Relaxed structures from a DFT study of an S vacancy near the interface of h-BN on monolayer MoS2

They can include metastable forms and reference structures, such as a clean host or a free molecule. Learned potentials proposed many of the starting structures, and made any amorphous part.

A periodic cell (B126Mo26N126S51, charge -2, net moment 2 μB), relaxed in r2SCAN+rVV10:
329
Lattice="11.4384 0 0 0 19.8119 0 0 0 16.3476" pbc="T T T"
S 1.108 0.589 1.526
S 9.477 1.352 1.517
S 6.378 2.116 1.528
S 8.594 4.395 1.543
S 9.92 9.681 1.541
S 6.819 10.438 1.524
S 3.741 11.196 1.526
S 0.668 11.958 1.515
S 9.021 12.733 1.507
S 5.935 13.499 1.502
S 2.858 14.263 1.5
S 11.22 15.028 1.498
S 8.137 15.799 1.495
S 5.054 16.568 1.495
S 1.979 17.33 1.498
S 10.343 18.097 1.5
S 7.26 18.868 1.501
S 4.173 19.639 1.508
S 3.284 2.942 1.562
S 0.288 3.682 1.565
S 5.439 5.163 1.57
S 10.873 6.642 1.573
S 7.717 7.412 1.551
S 4.58 8.113 1.569
S 1.576 8.851 1.567
Mo 6.375 15.291 3.048
Mo 3.296 16.051 3.049
Mo 8.578 17.581 3.049
Mo 10.784 0.055 3.065
Mo 7.706 0.826 3.063
Mo 4.618 1.592 3.082
Mo 1.55 2.35 3.105
Mo 9.92 3.115 3.091
Mo 6.827 3.88 3.096
Mo 9.049 6.159 3.107
Mo 5.956 6.913 3.118
Mo 11.239 8.431 3.117
Mo 8.153 9.198 3.091
Mo 5.066 9.944 3.091
Mo 1.986 10.703 3.087
Mo 10.343 11.478 3.073
Mo 7.259 12.237 3.063
Mo 4.178 12.998 3.06
Mo 1.1 13.758 3.055
Mo 9.456 14.526 3.051
Mo 0.22 16.813 3.05
Mo 5.496 18.348 3.051
Mo 2.42 19.103 3.062
Mo 3.746 4.64 3.191
Mo 0.691 5.396 3.194
Mo 2.873 7.658 3.193
S 1.101 0.547 4.629
S 9.464 1.324 4.623
S 6.389 2.087 4.626
S 8.595 4.374 4.644
S 9.905 9.718 4.647
S 6.825 10.472 4.634
S 3.745 11.229 4.626
S 0.665 11.992 4.624
S 9.017 12.755 4.615
S 5.936 13.515 4.609
S 2.857 14.274 4.607
S 11.218 15.034 4.604
S 8.135 15.802 4.602
S 5.055 16.565 4.601
S 1.978 17.318 4.606
S 10.338 18.082 4.607
S 7.259 18.853 4.605
S 4.182 19.608 4.616
S 3.309 2.825 4.68
S 0.222 3.591 4.684
S 5.537 5.138 4.689
S 2.438 5.897 4.729
S 10.783 6.673 4.695
S 7.726 7.428 4.657
S 4.655 8.192 4.688
S 1.545 8.962 4.688
B 5.099 0.134 7.949
N 2.377 12.397 7.946
B 2.649 13.812 7.942
N 1.559 14.756 7.946
B 1.831 16.171 7.932
N 3.194 16.642 7.932
N 0.741 17.115 7.941
B 3.466 18.058 7.927
B 1.014 18.531 7.929
N 4.828 18.529 7.95
N 2.376 19.002 7.921
N 11.363 19.474 7.946
N 8.912 0.133 7.962
B 2.649 0.607 7.952
N 6.461 0.605 7.956
B 0.198 1.078 7.964
N 4.01 1.078 7.967
N 1.56 1.55 7.989
B 9.185 1.549 7.956
B 6.733 2.022 7.958
N 10.548 2.021 7.981
B 4.282 2.494 8.004
N 8.096 2.492 7.959
B 1.833 2.965 8.042
N 5.644 2.965 7.995
B 10.821 3.436 8.015
B 8.369 3.908 7.975
B 5.916 4.38 8.01
N 9.731 4.378 8.009
N 7.278 4.851 7.993
B 10.004 5.793 8.017
B 7.551 6.265 7.984
B 5.099 6.737 8.036
N 8.914 6.736 7.989
N 6.461 7.208 7.995
B 0.198 7.679 8.037
B 9.186 8.151 7.972
B 6.733 8.623 7.968
N 10.548 8.623 7.994
B 4.282 9.093 7.997
N 8.096 9.095 7.957
B 1.831 9.565 7.996
N 5.644 9.567 7.976
N 3.193 10.038 7.984
B 10.819 10.037 7.974
N 0.742 10.51 7.976
B 8.368 10.51 7.966
B 5.917 10.981 7.97
N 9.73 10.983 7.976
B 3.466 11.452 7.955
N 7.279 11.455 7.986
B 1.014 11.925 7.955
N 4.828 11.926 7.97
B 10.002 12.398 7.991
B 7.551 12.869 8.013
N 11.363 12.87 7.977
B 5.101 13.34 7.981
N 8.913 13.342 8.03
N 6.462 13.813 8.025
B 0.197 14.284 7.972
N 4.011 14.284 7.964
B 9.184 14.756 8.032
B 6.734 15.227 8.028
N 10.546 15.228 8.009
B 4.284 15.699 7.962
N 5.645 16.17 8.004
B 10.818 16.643 7.98
B 8.367 17.114 8.018
B 5.917 17.586 7.982
N 9.728 17.586 7.999
N 7.278 18.057 8.002
B 10.001 19.002 7.963
B 7.55 19.473 7.966
N 3.194 3.436 8.069
N 0.744 3.907 8.076
B 3.465 4.851 8.09
B 1.016 5.322 8.094
N 4.827 5.323 8.067
N 2.377 5.793 8.131
N 11.365 6.264 8.072
B 2.648 7.207 8.08
N 4.01 7.68 8.056
N 1.559 8.151 8.057
N 8.095 15.7 8.051
N 5.099 0.133 11.249
B 8.912 0.134 11.248
N 7.55 12.869 11.246
B 11.363 12.869 11.248
N 5.099 13.341 11.243
B 8.912 13.341 11.244
N 2.648 13.812 11.242
B 6.461 13.812 11.241
N 0.197 14.284 11.239
B 4.01 14.284 11.239
B 1.559 14.756 11.238
N 9.185 14.756 11.237
N 6.733 15.228 11.235
B 10.546 15.228 11.236
N 4.282 15.699 11.234
B 8.095 15.7 11.235
N 1.831 16.171 11.235
B 5.644 16.171 11.234
B 3.193 16.643 11.235
N 10.819 16.643 11.235
B 0.742 17.115 11.236
N 8.368 17.115 11.234
N 5.916 17.586 11.236
B 9.729 17.587 11.236
N 3.465 18.058 11.238
B 7.278 18.058 11.238
N 1.014 18.53 11.241
B 4.827 18.53 11.241
B 2.376 19.002 11.244
N 10.002 19.002 11.242
N 7.551 19.473 11.244
B 11.363 19.474 11.246
N 2.648 0.604 11.255
B 6.461 0.605 11.252
N 0.197 1.076 11.258
B 4.01 1.077 11.259
B 1.559 1.549 11.264
N 9.184 1.548 11.259
N 6.733 2.02 11.264
B 10.546 2.02 11.265
N 4.282 2.491 11.273
B 8.095 2.492 11.267
N 1.831 2.963 11.279
B 5.644 2.963 11.274
B 3.193 3.435 11.283
N 10.818 3.435 11.279
B 0.742 3.907 11.286
N 8.367 3.906 11.277
N 5.916 4.378 11.283
B 9.729 4.378 11.282
N 3.465 4.85 11.294
B 7.278 4.85 11.282
N 1.014 5.322 11.296
B 4.827 5.322 11.291
B 2.376 5.793 11.296
N 10.001 5.793 11.288
N 7.55 6.265 11.285
B 11.363 6.265 11.293
N 5.099 6.737 11.291
B 8.912 6.736 11.285
N 2.648 7.209 11.297
B 6.461 7.208 11.285
N 0.197 7.68 11.29
B 4.01 7.68 11.291
B 1.559 8.152 11.29
N 9.184 8.152 11.281
N 6.733 8.624 11.279
B 10.546 8.623 11.281
N 4.282 9.096 11.281
B 8.095 9.095 11.275
N 1.831 9.567 11.279
B 5.644 9.567 11.274
B 3.193 10.038 11.274
N 10.819 10.039 11.271
B 0.742 10.51 11.268
N 8.367 10.51 11.264
N 5.916 10.982 11.262
B 9.729 10.982 11.261
N 3.465 11.454 11.26
B 7.278 11.454 11.257
N 1.014 11.926 11.256
B 4.827 11.925 11.255
B 2.376 12.397 11.252
N 10.002 12.397 11.25
B 9.183 14.755 14.439
B 6.733 15.226 14.437
N 8.094 15.698 14.411
B 8.366 17.113 14.448
B 5.099 0.132 14.545
N 8.911 0.131 14.531
N 6.46 0.603 14.544
B 0.197 1.076 14.547
N 4.01 1.076 14.542
N 1.559 1.548 14.532
N 10.547 2.019 14.543
B 4.281 2.493 14.534
B 1.832 2.964 14.515
N 5.643 2.963 14.543
N 3.193 3.435 14.501
B 10.82 3.435 14.539
N 0.743 3.906 14.503
B 3.465 4.85 14.522
B 1.014 5.321 14.523
N 4.826 5.322 14.521
N 2.376 5.793 14.531
N 11.364 6.263 14.523
B 5.098 6.736 14.549
B 2.647 7.207 14.536
B 0.197 7.678 14.546
N 4.009 7.679 14.532
N 1.558 8.15 14.528
N 9.729 10.983 14.549
N 7.278 11.455 14.529
N 4.827 11.925 14.537
B 10 12.397 14.512
B 7.55 12.868 14.48
N 11.362 12.869 14.518
B 5.1 13.339 14.504
N 8.912 13.341 14.456
B 2.648 13.811 14.539
N 6.461 13.812 14.452
B 0.195 14.284 14.505
N 4.01 14.283 14.509
N 1.558 14.755 14.525
N 10.544 15.227 14.458
B 4.283 15.698 14.503
B 1.83 16.17 14.534
N 5.644 16.169 14.458
N 3.193 16.641 14.532
B 10.816 16.642 14.486
N 0.74 17.113 14.525
B 5.916 17.584 14.487
N 9.727 17.585 14.47
B 3.465 18.057 14.547
N 7.277 18.056 14.469
B 1.013 18.529 14.55
N 4.827 18.527 14.527
B 10 19 14.52
B 7.549 19.471 14.522
N 11.362 19.472 14.543
B 2.648 0.605 14.551
B 9.184 1.547 14.559
B 6.732 2.02 14.563
N 8.095 2.49 14.569
B 8.368 3.907 14.574
B 5.915 4.379 14.552
N 9.73 4.377 14.551
N 7.277 4.849 14.569
B 10.003 5.792 14.557
B 7.55 6.264 14.584
N 8.912 6.735 14.58
N 6.46 7.208 14.575
B 9.185 8.15 14.588
B 6.732 8.622 14.588
N 10.546 8.622 14.566
B 4.281 9.093 14.561
N 8.095 9.095 14.592
B 1.83 9.564 14.557
N 5.643 9.567 14.571
N 3.192 10.037 14.558
B 10.818 10.037 14.567
N 0.741 10.51 14.559
B 8.367 10.51 14.564
B 5.916 10.981 14.553
B 3.465 11.452 14.561
B 1.013 11.924 14.555
N 2.375 12.397 14.554
N 2.375 19 14.561

A periodic cell (B126Mo26N126S51, charge -3, net moment 1 μB), relaxed in r2SCAN+rVV10:
329
Lattice="11.4384 0 0 0 19.8119 0 0 0 16.3476" pbc="T T T"
S 1.173 0.589 1.525
S 9.54 1.348 1.515
S 6.438 2.112 1.525
S 8.653 4.386 1.541
S 7.776 7.397 1.55
S 9.983 9.663 1.542
S 6.882 10.42 1.523
S 3.805 11.177 1.525
S 0.735 11.942 1.516
S 9.089 12.717 1.507
S 6.004 13.486 1.503
S 2.928 14.252 1.5
S 11.291 15.019 1.499
S 8.21 15.792 1.495
S 5.125 16.563 1.495
S 2.05 17.327 1.498
S 10.413 18.094 1.5
S 7.329 18.865 1.499
S 4.239 19.638 1.507
S 3.343 2.939 1.559
S 0.35 3.677 1.564
S 5.496 5.153 1.568
S 10.934 6.627 1.573
S 4.64 8.094 1.568
S 1.638 8.833 1.566
Mo 9.526 14.512 3.046
Mo 6.447 15.282 3.043
Mo 3.366 16.046 3.043
Mo 0.292 16.811 3.045
Mo 8.648 17.58 3.043
Mo 5.565 18.349 3.045
Mo 10.851 0.056 3.061
Mo 7.769 0.826 3.059
Mo 4.679 1.592 3.078
Mo 1.611 2.349 3.104
Mo 9.982 3.111 3.088
Mo 6.886 3.873 3.094
Mo 9.11 6.147 3.106
Mo 6.015 6.899 3.117
Mo 11.301 8.413 3.117
Mo 8.215 9.179 3.089
Mo 5.129 9.922 3.088
Mo 2.05 10.682 3.084
Mo 10.408 11.459 3.07
Mo 7.326 12.217 3.059
Mo 4.246 12.98 3.055
Mo 1.171 13.744 3.05
Mo 2.485 19.104 3.058
Mo 3.804 4.633 3.19
Mo 0.753 5.386 3.196
Mo 2.934 7.642 3.193
S 1.166 0.543 4.623
S 9.527 1.319 4.617
S 6.449 2.081 4.62
S 8.653 4.364 4.641
S 9.968 9.702 4.644
S 6.888 10.456 4.63
S 3.81 11.212 4.62
S 0.732 11.977 4.616
S 9.084 12.741 4.607
S 6.005 13.503 4.599
S 2.927 14.264 4.596
S 11.289 15.025 4.593
S 8.207 15.795 4.591
S 5.126 16.56 4.59
S 2.049 17.314 4.597
S 10.408 18.078 4.597
S 7.327 18.849 4.596
S 4.248 19.606 4.608
S 3.37 2.819 4.678
S 0.281 3.584 4.683
S 5.596 5.127 4.688
S 2.498 5.885 4.73
S 10.842 6.659 4.696
S 7.786 7.413 4.657
S 4.715 8.176 4.687
S 1.607 8.947 4.686
B 5.08 0.137 7.944
B 2.629 0.61 7.947
B 9.166 1.552 7.949
B 6.714 2.025 7.948
B 3.447 11.455 7.948
B 0.994 11.928 7.943
N 2.357 12.4 7.939
B 2.63 13.815 7.934
N 1.539 14.759 7.936
B 1.812 16.174 7.922
N 3.174 16.645 7.934
N 0.721 17.118 7.93
B 3.446 18.061 7.925
B 0.994 18.534 7.918
N 2.357 19.005 7.919
N 11.343 19.477 7.938
N 8.892 0.136 7.954
N 6.441 0.608 7.95
B 0.179 1.081 7.959
N 3.991 1.081 7.965
N 1.54 1.553 7.988
N 10.528 2.024 7.981
B 4.262 2.497 7.996
N 8.076 2.495 7.955
B 1.813 2.968 8.041
N 5.624 2.968 7.987
B 10.802 3.439 8.017
B 8.349 3.911 7.972
B 5.896 4.383 8
N 9.712 4.381 8.015
N 7.259 4.854 7.989
B 9.984 5.796 8.023
B 7.531 6.268 7.98
B 5.079 6.74 8.026
N 8.894 6.739 7.994
N 6.441 7.211 7.989
B 0.179 7.682 8.04
N 3.99 7.683 8.05
B 9.166 8.154 7.973
B 6.714 8.626 7.962
N 10.528 8.626 7.998
B 4.262 9.096 7.99
N 8.076 9.098 7.957
B 1.811 9.567 7.99
N 5.625 9.57 7.972
N 3.173 10.041 7.98
B 10.8 10.04 7.969
N 0.723 10.513 7.97
B 8.348 10.514 7.962
B 5.898 10.985 7.966
N 9.71 10.986 7.972
N 7.26 11.458 7.986
N 4.809 11.929 7.971
B 9.982 12.401 7.979
B 7.532 12.873 8.009
N 11.343 12.873 7.964
B 5.081 13.343 7.981
N 8.893 13.345 8.023
N 6.442 13.816 8.029
B 0.177 14.288 7.955
N 3.992 14.287 7.967
B 9.165 14.759 8.02
B 6.714 15.23 8.027
N 10.526 15.231 7.995
B 4.264 15.702 7.963
N 8.075 15.703 8.047
N 5.625 16.173 8.009
B 10.798 16.646 7.964
B 8.347 17.117 8.007
B 5.897 17.589 7.981
N 9.708 17.589 7.987
N 7.258 18.06 7.998
N 4.808 18.532 7.952
B 9.981 19.005 7.95
B 7.53 19.476 7.956
N 3.174 3.439 8.066
N 0.724 3.91 8.082
B 3.445 4.854 8.083
B 0.996 5.325 8.098
N 4.807 5.325 8.058
N 2.357 5.796 8.133
N 11.345 6.267 8.081
B 2.628 7.21 8.077
N 1.539 8.154 8.059
N 5.079 0.135 11.245
B 8.891 0.136 11.244
B 6.44 0.607 11.248
B 2.355 12.4 11.249
N 9.981 12.4 11.247
N 7.53 12.871 11.242
B 11.343 12.871 11.244
N 5.078 13.343 11.24
B 8.892 13.343 11.24
N 2.627 13.815 11.238
B 6.44 13.815 11.237
N 0.177 14.287 11.235
B 3.989 14.287 11.235
B 1.538 14.758 11.233
N 9.164 14.758 11.232
N 6.713 15.23 11.23
B 10.525 15.23 11.232
N 4.261 15.702 11.23
B 8.074 15.702 11.23
N 1.81 16.174 11.23
B 5.623 16.174 11.23
B 3.172 16.645 11.23
N 10.798 16.645 11.23
B 0.721 17.117 11.231
N 8.347 17.117 11.23
N 5.896 17.589 11.231
B 9.709 17.589 11.232
N 3.445 18.06 11.233
B 7.258 18.061 11.233
N 0.994 18.532 11.236
B 4.806 18.532 11.236
B 2.355 19.004 11.24
N 9.981 19.004 11.238
N 7.53 19.476 11.24
B 11.343 19.476 11.242
N 2.627 0.607 11.251
N 0.176 1.079 11.254
B 3.989 1.079 11.255
B 1.538 1.551 11.261
N 9.164 1.55 11.256
N 6.713 2.022 11.261
B 10.525 2.023 11.262
N 4.262 2.494 11.27
B 8.074 2.494 11.264
N 1.81 2.965 11.276
B 5.623 2.966 11.271
B 3.172 3.437 11.281
N 10.797 3.437 11.276
B 0.721 3.909 11.283
N 8.346 3.909 11.275
N 5.896 4.38 11.282
B 9.708 4.381 11.28
N 3.445 4.852 11.293
B 7.257 4.852 11.281
N 0.993 5.324 11.294
B 4.806 5.324 11.289
B 2.355 5.796 11.294
N 9.98 5.796 11.286
N 7.529 6.267 11.284
B 11.342 6.267 11.291
N 5.079 6.739 11.29
B 8.891 6.739 11.284
N 2.627 7.211 11.296
B 6.44 7.211 11.284
N 0.176 7.683 11.288
B 3.989 7.683 11.29
B 1.538 8.154 11.288
N 9.164 8.154 11.279
N 6.713 8.626 11.277
B 10.525 8.626 11.279
N 4.261 9.098 11.279
B 8.074 9.097 11.273
N 1.811 9.57 11.277
B 5.623 9.569 11.272
B 3.172 10.041 11.272
N 10.798 10.041 11.268
B 0.721 10.513 11.266
N 8.347 10.513 11.262
N 5.896 10.985 11.259
B 9.709 10.984 11.259
N 3.444 11.456 11.257
B 7.257 11.456 11.254
N 0.993 11.928 11.252
B 4.806 11.928 11.252
N 6.439 13.814 14.44
B 9.161 14.757 14.442
B 6.711 15.228 14.429
N 8.072 15.7 14.406
N 5.621 16.171 14.443
B 8.344 17.115 14.449
B 5.076 0.134 14.543
N 8.889 0.133 14.531
B 2.626 0.607 14.548
N 6.438 0.605 14.542
B 0.175 1.078 14.543
N 3.987 1.078 14.537
N 1.537 1.55 14.523
N 10.524 2.021 14.534
B 4.259 2.494 14.536
B 1.809 2.966 14.51
N 5.621 2.965 14.547
N 3.17 3.437 14.498
B 10.797 3.437 14.53
N 0.72 3.908 14.491
N 9.708 4.379 14.54
B 3.443 4.851 14.525
B 0.991 5.322 14.516
N 4.803 5.324 14.527
N 2.353 5.794 14.529
B 9.98 5.794 14.548
N 11.341 6.265 14.51
B 2.625 7.21 14.537
B 0.175 7.68 14.539
N 3.986 7.681 14.536
N 1.535 8.152 14.524
N 9.706 10.985 14.547
N 7.256 11.457 14.525
N 4.805 11.927 14.531
B 9.978 12.399 14.517
B 7.528 12.87 14.477
N 11.339 12.871 14.523
B 5.078 13.342 14.496
N 8.889 13.343 14.455
B 2.626 13.813 14.538
B 0.173 14.286 14.513
N 3.988 14.285 14.497
N 1.535 14.757 14.526
N 10.522 15.229 14.463
B 4.26 15.7 14.493
B 1.808 16.172 14.534
N 3.171 16.643 14.522
B 10.794 16.644 14.493
N 0.718 17.115 14.527
B 5.893 17.586 14.479
N 9.705 17.587 14.473
B 3.443 18.058 14.54
N 7.255 18.058 14.464
N 4.804 18.529 14.516
B 9.978 19.002 14.524
B 7.527 19.473 14.523
N 11.34 19.474 14.541
B 9.162 1.549 14.558
B 6.71 2.021 14.568
N 8.073 2.492 14.567
B 8.346 3.908 14.573
B 5.893 4.381 14.559
N 7.255 4.851 14.571
B 7.528 6.266 14.586
B 5.075 6.738 14.557
N 8.89 6.737 14.572
N 6.437 7.21 14.579
B 9.162 8.152 14.584
B 6.71 8.625 14.592
N 10.524 8.624 14.557
B 4.259 9.095 14.566
N 8.072 9.097 14.588
B 1.808 9.566 14.559
N 5.621 9.569 14.572
N 3.169 10.039 14.558
B 10.796 10.039 14.567
N 0.718 10.511 14.558
B 8.345 10.512 14.564
B 5.894 10.983 14.553
B 3.443 11.454 14.562
B 0.991 11.927 14.561
N 2.353 12.399 14.554
B 0.991 18.531 14.551
N 2.353 19.002 14.554

A periodic cell (B126Mo26N126S51, charge -2), relaxed in r2SCAN+rVV10:
329
Lattice="11.4384 0 0 0 19.8119 0 0 0 16.3476" pbc="T T T"
S 1.222 0.741 1.527
S 9.595 1.501 1.516
S 6.493 2.249 1.537
S 8.7 4.536 1.538
S 10.943 6.835 1.54
S 1.6 8.991 1.532
S 9.985 9.824 1.545
S 6.887 10.561 1.522
S 3.817 11.322 1.512
S 0.742 12.095 1.512
S 9.098 12.868 1.507
S 6.019 13.633 1.498
S 2.942 14.4 1.495
S 11.308 15.167 1.496
S 8.231 15.938 1.493
S 5.151 16.706 1.493
S 2.077 17.473 1.499
S 10.446 18.24 1.499
S 7.368 19.008 1.502
S 4.281 19.776 1.511
S 3.419 3.092 1.581
S 0.424 3.875 1.587
S 5.532 5.276 1.584
S 7.787 7.544 1.553
S 4.62 8.21 1.582
Mo 9.543 14.662 3.05
Mo 6.466 15.425 3.044
Mo 3.39 16.187 3.046
Mo 0.317 16.952 3.048
Mo 8.681 17.719 3.047
Mo 10.897 0.202 3.062
Mo 7.826 0.965 3.066
Mo 4.736 1.72 3.095
Mo 1.688 2.495 3.11
Mo 10.039 3.273 3.086
Mo 6.944 4.011 3.106
Mo 9.139 6.302 3.103
Mo 6.04 7.02 3.125
Mo 2.831 7.737 3.142
Mo 11.3 8.583 3.13
Mo 8.222 9.329 3.093
Mo 5.125 10.063 3.081
Mo 2.061 10.833 3.074
Mo 10.418 11.616 3.075
Mo 7.333 12.364 3.06
Mo 4.258 13.127 3.05
Mo 1.185 13.894 3.051
Mo 5.602 18.483 3.051
Mo 2.525 19.244 3.064
Mo 0.814 5.675 3.159
Mo 3.88 4.756 3.25
S 1.211 0.695 4.631
S 9.588 1.478 4.62
S 6.511 2.215 4.637
S 8.715 4.513 4.644
S 6.88 10.596 4.63
S 3.82 11.354 4.614
S 0.749 12.125 4.618
S 9.091 12.892 4.614
S 6.015 13.647 4.603
S 2.945 14.407 4.601
S 11.307 15.172 4.601
S 8.227 15.939 4.599
S 5.152 16.698 4.598
S 2.076 17.455 4.605
S 10.441 18.225 4.603
S 7.369 18.99 4.605
S 4.292 19.736 4.621
S 3.429 2.941 4.7
S 0.355 3.789 4.652
S 5.665 5.262 4.713
S 2.544 6.019 4.745
S 10.869 6.805 4.701
S 7.803 7.56 4.661
S 4.676 8.297 4.652
S 1.641 9.09 4.68
S 9.967 9.866 4.659
N 8.888 0.09 7.95
N 2.352 12.354 7.947
B 2.625 13.769 7.942
N 1.534 14.713 7.937
B 1.807 16.128 7.921
N 3.169 16.599 7.925
N 0.717 17.072 7.924
B 3.442 18.016 7.926
B 0.99 18.488 7.923
N 4.803 18.486 7.947
N 2.352 18.96 7.928
B 9.977 18.959 7.947
N 11.339 19.431 7.944
B 5.075 0.092 7.952
B 2.624 0.564 7.969
N 6.437 0.562 7.953
B 0.174 1.036 7.979
N 3.986 1.035 7.984
N 1.536 1.507 8.014
B 9.162 1.507 7.96
B 6.709 1.979 7.962
N 10.524 1.978 7.998
N 8.072 2.449 7.967
B 4.257 2.451 8.018
N 5.619 2.922 8.003
B 10.797 3.393 8.034
B 8.345 3.865 7.986
B 5.891 4.337 8.012
N 9.707 4.335 8.024
N 7.254 4.807 7.995
B 9.979 5.75 8.023
B 7.527 6.222 7.982
B 5.074 6.693 8.023
N 8.889 6.693 7.989
N 6.436 7.165 7.986
B 0.174 7.636 8.03
N 3.985 7.637 8.037
N 1.535 8.108 8.039
B 9.161 8.108 7.976
B 6.709 8.58 7.968
N 10.523 8.58 7.994
B 4.258 9.05 7.986
N 8.072 9.053 7.968
B 1.807 9.522 7.984
N 5.62 9.524 7.976
N 3.169 9.995 7.974
B 10.794 9.995 7.979
N 0.718 10.467 7.972
B 8.344 10.468 7.986
B 5.893 10.938 7.983
N 9.705 10.941 7.996
B 3.442 11.409 7.957
N 7.255 11.412 8.009
B 0.99 11.882 7.956
N 4.804 11.883 7.981
B 9.977 12.355 8.003
B 7.527 12.826 8.03
N 11.338 12.827 7.98
B 5.077 13.297 7.992
N 8.888 13.299 8.042
N 6.438 13.77 8.037
B 0.172 14.241 7.965
N 3.987 14.241 7.968
B 9.16 14.713 8.026
B 6.709 15.184 8.025
N 10.521 15.185 7.994
B 4.259 15.656 7.959
N 8.07 15.656 8.038
N 5.62 16.127 7.997
B 10.793 16.6 7.959
B 8.342 17.071 7.995
B 5.892 17.543 7.97
N 9.704 17.543 7.972
N 7.254 18.014 7.98
B 7.526 19.431 7.951
B 1.808 2.922 8.065
N 3.169 3.393 8.087
N 0.719 3.864 8.096
B 3.441 4.808 8.091
B 0.991 5.278 8.098
N 4.802 5.279 8.06
N 2.352 5.75 8.125
N 11.34 6.221 8.07
B 2.624 7.164 8.064
B 8.884 0.091 11.249
B 2.348 12.355 11.249
N 9.974 12.355 11.248
N 7.522 12.827 11.244
B 11.335 12.826 11.245
N 5.071 13.298 11.24
B 8.884 13.298 11.242
N 2.62 13.77 11.238
B 6.433 13.77 11.238
N 0.169 14.242 11.236
B 3.982 14.242 11.236
B 1.531 14.713 11.235
N 9.157 14.714 11.235
N 6.705 15.186 11.232
B 10.518 15.185 11.234
N 4.254 15.657 11.231
B 8.067 15.657 11.232
N 1.803 16.129 11.232
B 5.616 16.129 11.232
B 3.165 16.601 11.233
N 10.791 16.601 11.232
B 0.714 17.073 11.234
N 8.34 17.073 11.233
N 5.888 17.544 11.234
B 9.701 17.544 11.235
N 3.437 18.016 11.237
B 7.25 18.016 11.237
N 0.986 18.488 11.239
B 4.799 18.488 11.24
B 2.348 18.96 11.244
N 9.974 18.959 11.241
N 7.523 19.431 11.245
B 11.335 19.431 11.246
N 5.071 0.09 11.251
N 2.62 0.562 11.256
B 6.433 0.563 11.254
N 0.169 1.034 11.259
B 3.982 1.034 11.261
B 1.531 1.506 11.266
N 9.156 1.506 11.261
N 6.705 1.977 11.267
B 10.518 1.978 11.267
N 4.254 2.449 11.276
B 8.067 2.449 11.269
N 1.803 2.921 11.282
B 5.616 2.921 11.278
B 3.165 3.393 11.287
N 10.79 3.392 11.281
B 0.714 3.864 11.288
N 8.339 3.864 11.28
N 5.888 4.336 11.288
B 9.701 4.336 11.284
N 3.437 4.808 11.298
B 7.25 4.808 11.286
N 0.986 5.279 11.298
B 4.799 5.279 11.294
B 2.348 5.751 11.298
N 9.973 5.751 11.29
N 7.522 6.223 11.288
B 11.335 6.223 11.294
N 5.071 6.695 11.294
B 8.884 6.694 11.287
N 2.62 7.167 11.298
B 6.433 7.166 11.288
N 0.169 7.638 11.29
B 3.982 7.638 11.292
B 1.531 8.109 11.29
N 9.156 8.11 11.282
N 6.705 8.581 11.28
B 10.518 8.581 11.281
N 4.254 9.053 11.281
B 8.067 9.053 11.275
N 1.803 9.525 11.277
B 5.616 9.524 11.274
B 3.165 9.996 11.272
N 10.791 9.996 11.27
B 0.714 10.468 11.267
N 8.339 10.468 11.264
N 5.888 10.94 11.26
B 9.701 10.939 11.26
N 3.437 11.412 11.257
B 7.25 11.411 11.255
N 0.986 11.883 11.253
B 4.799 11.883 11.252
N 8.879 13.298 14.44
N 6.429 13.769 14.432
B 9.151 14.712 14.44
B 6.701 15.183 14.434
N 8.062 15.656 14.419
B 5.066 0.09 14.544
N 8.879 0.089 14.54
B 2.616 0.563 14.534
B 0.166 1.034 14.529
N 3.977 1.034 14.529
N 1.527 1.506 14.507
N 10.515 1.977 14.524
B 4.249 2.45 14.53
B 1.799 2.921 14.5
N 5.611 2.921 14.547
N 3.16 3.393 14.497
B 10.788 3.392 14.522
N 0.71 3.863 14.49
N 9.698 4.335 14.542
B 3.433 4.807 14.532
B 0.982 5.278 14.524
N 4.794 5.279 14.541
N 2.343 5.75 14.544
N 11.331 6.221 14.527
N 1.526 8.108 14.544
B 8.335 10.468 14.547
B 5.885 10.939 14.538
N 9.696 10.941 14.532
N 7.246 11.412 14.505
B 0.981 11.882 14.548
N 4.795 11.883 14.518
N 2.343 12.354 14.545
B 9.968 12.355 14.497
B 7.518 12.826 14.458
N 11.33 12.827 14.509
B 5.068 13.297 14.484
B 2.616 13.769 14.53
B 0.163 14.241 14.505
N 3.978 14.24 14.495
N 1.526 14.713 14.525
N 10.512 15.184 14.467
B 4.25 15.655 14.499
B 1.798 16.127 14.539
N 5.612 16.126 14.46
N 3.161 16.598 14.534
B 10.784 16.599 14.502
N 0.708 17.071 14.538
B 8.334 17.07 14.467
B 5.884 17.542 14.496
N 9.695 17.542 14.492
B 3.433 18.015 14.545
N 7.245 18.013 14.489
B 0.981 18.487 14.55
N 4.795 18.485 14.529
B 9.969 18.958 14.531
B 7.517 19.429 14.536
N 11.331 19.43 14.539
N 6.428 0.561 14.55
B 9.153 1.505 14.554
B 6.7 1.978 14.566
N 8.063 2.448 14.566
B 8.336 3.864 14.571
B 5.883 4.336 14.563
N 7.246 4.807 14.578
B 9.97 5.75 14.556
B 7.518 6.222 14.594
B 5.066 6.693 14.571
N 8.88 6.693 14.584
B 2.615 7.165 14.554
N 6.428 7.165 14.592
B 0.165 7.636 14.554
N 3.977 7.637 14.555
B 9.152 8.108 14.588
B 6.701 8.58 14.594
N 10.514 8.58 14.566
B 4.249 9.051 14.575
N 8.063 9.053 14.586
B 1.798 9.522 14.567
N 5.611 9.525 14.574
N 3.16 9.995 14.567
B 10.786 9.995 14.561
N 0.709 10.468 14.557
B 3.433 11.41 14.554
N 2.343 18.958 14.551
